Relaxed surfaces of NbGaGe (Fdd2)

Miller indices refer to the conventional cell with roughly a = 8.9 Å, b = 5.0 Å, c = 8.7 Å. A slab's termination, or an adsorbate's site, needn't be the most stable one. Unless it was free, the lattice is the bulk crystal's, which may come from another functional.

A (111) slab (16 Ga, 16 Ge and 16 Nb atoms), relaxed in r2SCAN+rVV10 with the first 22 atoms held:
48
Lattice="5.1159 0 0 -2.6017 9.6512 0 0 0 30.4575" pbc="T T F"
Ga 1.257 2.261 11.627
Ga 2.514 7.087 11.627
Ga 3.815 4.172 12.607
Ga -0.044 8.997 12.607
Nb 0 0.002 12.944
Nb 1.257 4.828 12.944
Nb 2.558 1.912 13.923
Nb -1.301 6.738 13.923
Ge 0 2.547 14.249
Ge 1.257 7.372 14.249
Ge 2.558 4.457 15.229
Ge -1.301 9.283 15.229
Ga 3.859 0.251 15.547
Ga 0 5.077 15.547
Ga 1.301 2.161 16.526
Ga 2.558 6.987 16.526
Nb 3.859 2.817 16.863
Nb 0 7.643 16.863
Nb 1.301 4.727 17.843
Nb -2.558 9.553 17.843
Ge 2.602 0.536 18.168
Ge -1.257 5.362 18.168
Ge 2.253 8.303 7.333
Ga -0.498 9.285 7.806
Ga 2.964 4.397 7.924
Ga 1.177 6.174 8.628
Ga 0.002 1.321 8.717
Nb 2.547 2.029 9.107
Nb -1.343 6.856 9.088
Nb -0.071 3.876 9.864
Nb 1.205 8.737 9.909
Ge 2.48 4.571 10.43
Ge -1.361 9.35 10.386
Ge 3.817 1.614 11.33
Ge -0.03 6.441 11.292
Ge 0.027 2.431 19.151
Ge 1.355 7.297 19.166
Ga 2.58 3.064 19.462
Ga -1.226 7.897 19.458
Ga 0.108 4.962 20.265
Ga 3.846 0.205 20.701
Nb 1.313 0.82 20.777
Nb 2.663 5.627 20.887
Nb 3.992 2.798 21.661
Nb 0.14 7.44 21.684
Ge 2.77 8.192 21.969
Ge 1.495 3.157 22.118
Ge -0.185 5.076 22.741

A (111) slab (8 Ga, 8 Ge and 8 Nb atoms), relaxed in r2SCAN+rVV10 with the first 10 atoms held:
24
Lattice="4.9867 0 0 -1.2897 4.9507 0 0 0 29.4777" pbc="T T F"
Ga 2.481 0.646 11.627
Ga -0.012 2.64 12.607
Nb 3.695 4.95 12.944
Nb 2.491 1.993 13.923
Ge 1.232 4.309 14.249
Ge 0.029 1.352 15.229
Ga 3.771 3.671 15.547
Ga 2.567 0.714 16.526
Nb 1.288 3.024 16.863
Nb 0.084 0.067 17.843
Ge 1.334 0.076 7.278
Ga -0.143 2.121 7.803
Ga 2.459 4.622 8.673
Nb 2.362 1.944 9.099
Nb -0.028 3.915 9.849
Ge -0.047 1.27 10.405
Ge 2.484 3.285 11.308
Ge 3.803 2.392 18.2
Ge 1.307 4.387 19.15
Ga 1.361 1.74 19.44
Ga 3.831 3.733 20.667
Nb 3.866 1.12 20.758
Nb 1.349 3.172 21.624
Ge 1.465 0.619 21.999

A (100) slab (8 Ga, 8 Ge and 8 Nb atoms), relaxed in r2SCAN+rVV10:
24
Lattice="4.9867 0 0 -2.4073 4.3671 0 0 0 30.3308" pbc="T T F"
Ga 2.343 1.41 7.334
Ge 0.227 3.034 7.339
Nb -0.024 0.062 7.535
Nb 3.796 2.148 9.465
Ge 1.286 0.743 9.653
Ga 1.299 3.62 9.674
Ge 3.779 0.745 11.829
Ga -1.205 3.607 11.808
Nb 1.285 2.159 11.875
Nb 0.078 4.345 14.03
Ga -0.002 1.447 14.077
Ge 2.557 2.907 14.06
Ga 2.492 1.447 16.253
Ge 0.063 2.907 16.27
Nb 2.571 4.345 16.301
Ge 1.285 0.745 18.502
Nb 3.778 2.159 18.456
Ga 1.289 3.607 18.523
Ge 3.78 0.743 20.677
Ga -1.194 3.62 20.657
Nb 1.303 2.148 20.866
Nb 2.47 0.062 22.796
Ga -0.15 1.41 22.997
Ge 2.72 3.034 22.992

A (110) slab (10 Ga, 10 Ge and 10 Nb atoms), relaxed in r2SCAN+rVV10:
30
Lattice="5.1159 0 0 0 8.5874 0 0 0 23.5899" pbc="T T F"
Ga 0.053 7.929 7.347
Ge 2.505 2.729 7.415
Ga 2.124 5.996 7.383
Nb 2.605 0.082 7.515
Nb 5.09 2.09 7.502
Ge 4.777 4.778 7.463
Nb 1.368 4.301 9.533
Nb 3.884 6.435 9.498
Ge 3.903 0.728 9.642
Ga 1.344 1.398 9.634
Ga 3.893 3.535 9.642
Ge 1.307 7.184 9.636
Nb 2.645 2.157 11.795
Ge 0.087 2.898 11.795
Ge 2.645 5.002 11.795
Ga 0.087 5.71 11.795
Ga 2.645 7.813 11.795
Nb 0.087 8.572 11.795
Ge 1.388 0.728 13.948
Ga 1.398 3.535 13.948
Ga 3.946 1.398 13.956
Ge 3.983 7.184 13.954
Nb 3.923 4.301 14.057
Nb 1.407 6.435 14.092
Nb 2.685 0.082 16.075
Nb 0.201 2.09 16.087
Ge 0.514 4.778 16.127
Ge 2.786 2.729 16.175
Ga 3.167 5.996 16.207
Ga 0.122 7.929 16.243

A (113) slab (10 Ga, 10 Ge and 10 Nb atoms), relaxed in r2SCAN+rVV10 with the first 12 atoms held:
30
Lattice="5.1159 0 0 -1.3446 7.88 0 0 0 24.9991" pbc="T T F"
Nb 0 0.001 10.408
Ga 1.257 2.616 10.39
Ge 2.514 5.253 10.406
Nb 2.558 1.171 12.209
Ga 3.815 3.786 12.19
Ge -0.044 6.423 12.207
Ge 0 1.56 12.807
Nb 1.257 4.188 12.809
Ga 2.514 6.802 12.79
Ga 1.301 0.092 14.591
Ge 2.558 2.729 14.607
Nb 3.815 5.357 14.609
Ga -0.036 3.378 7.384
Ge 1.308 5.897 7.405
Nb 3.857 0.754 7.606
Ge 1.286 1.189 7.933
Ga 3.824 6.332 7.987
Nb 2.567 3.653 8.124
Ga 1.199 7.446 9.749
Nb -0.05 4.866 9.793
Ge 3.837 2.255 9.9
Ga -0.019 3.071 15.118
Ge 1.251 5.777 15.153
Nb 3.868 0.509 15.261
Nb 1.293 1.689 16.93
Ga 2.451 4.244 16.956
Ge 3.824 6.94 17.005
Nb -0.108 4.645 17.391
Ga 1.268 7.166 17.478
Ge 3.896 2.091 17.626
